Relaxed crystal structures

Ba2Fe2O5 (P4/mmm), relaxed in HSE06:
{"group": "P4/mmm", "cell": {"a": 3.968, "c": 8.125}, "sites": [["Ba", "1a", 0, 0, 0], ["Ba", "1b", 0, 0, 0.5], ["Fe", "2h", 0.5, 0.5, 0.2313], ["O", "1c", 0.5, 0.5, 0], ["O", "4i", 0, 0.5, 0.2709]]}

BaFeO3 (I4/mmm), relaxed in HSE06:
{"group": "I4/mmm", "cell": {"a": 5.539, "c": 8.169}, "sites": [["Ba", "4d", 0, 0.5, 0.25], ["Fe", "2a", 0, 0, 0], ["Fe", "2b", 0, 0, 0.5], ["O", "4e", 0, 0, 0.2183], ["O", "8h", 0.264, 0.264, 0]]}

Fe2O3 (Imm2), relaxed in HSE06:
{"group": "Imm2", "cell": {"a": 3.198, "b": 9.983, "c": 5.046}, "sites": [["Fe", "4d", 0, 0.3253, 0], ["O", "2b", 0, 0.5, 0.0542], ["O", "4d", 0, 0.2307, 0.3232]]}

Fe2O3 (Pnnm), relaxed in HSE06:
{"group": "Pnnm", "cell": {"a": 5.007, "b": 9.975, "c": 3.196}, "sites": [["Fe", "4g", 0.9263, 0.1729, 0], ["O", "2a", 0, 0, 0], ["O", "4g", 0.2442, 0.2745, 0]]}

Fe2O3 (C2/m), relaxed in HSE06:
{"group": "C2/m", "cell": {"a": 12.579, "b": 3.105, "c": 12.081, "beta": 118.75}, "sites": [["Fe", "4i", 0.1311, 0, 0.1487], ["Fe", "4i", 0.8705, 0, 0.3429], ["Fe", "4i", 0.6297, 0, 0.3981], ["O", "2a", 0, 0, 0], ["O", "4i", 0.732, 0, 0.1857], ["O", "4i", 0.1089, 0, 0.2899], ["O", "4i", 0.1783, 0, 0.5321], ["O", "4i", 0.4609, 0, 0.3619]]}

Fe2O3 (C2/m), relaxed in r2SCAN:
{"group": "C2/m", "cell": {"a": 12.642, "b": 3.072, "c": 12.021, "beta": 118.95}, "sites": [["Fe", "4i", 0.1316, 0, 0.1484], ["Fe", "4i", 0.8696, 0, 0.3424], ["Fe", "4i", 0.6279, 0, 0.3981], ["O", "2a", 0, 0, 0], ["O", "4i", 0.733, 0, 0.1845], ["O", "4i", 0.1087, 0, 0.2885], ["O", "4i", 0.1781, 0, 0.5323], ["O", "4i", 0.4624, 0, 0.362]]}

Fe2O3 (Cmcm), relaxed in r2SCAN:
{"group": "Cmcm", "cell": {"a": 3.071, "b": 12.696, "c": 21.315}, "sites": [["Fe", "8f", 0, 0.2952, 0.1729], ["Fe", "8f", 0, 0.9428, 0.0765], ["Fe", "8f", 0, 0.675, 0.0507], ["O", "4c", 0, 0.2453, 0.25], ["O", "8f", 0, 0.8791, 0.1542], ["O", "8f", 0, 0.205, 0.1053], ["O", "8f", 0, 0.1638, 0.9843], ["O", "8f", 0, 0.5264, 0.0672]]}

Fe2O3 (Pbcn), relaxed in HSE06:
{"group": "Pbcn", "cell": {"a": 10.093, "b": 5.939, "c": 5.291}, "sites": [["Fe", "8d", 0.1711, 0.1555, 0.2981], ["O", "8d", 0.2239, 0.122, 0.6428], ["O", "4c", 0, 0.2018, 0.25]]}
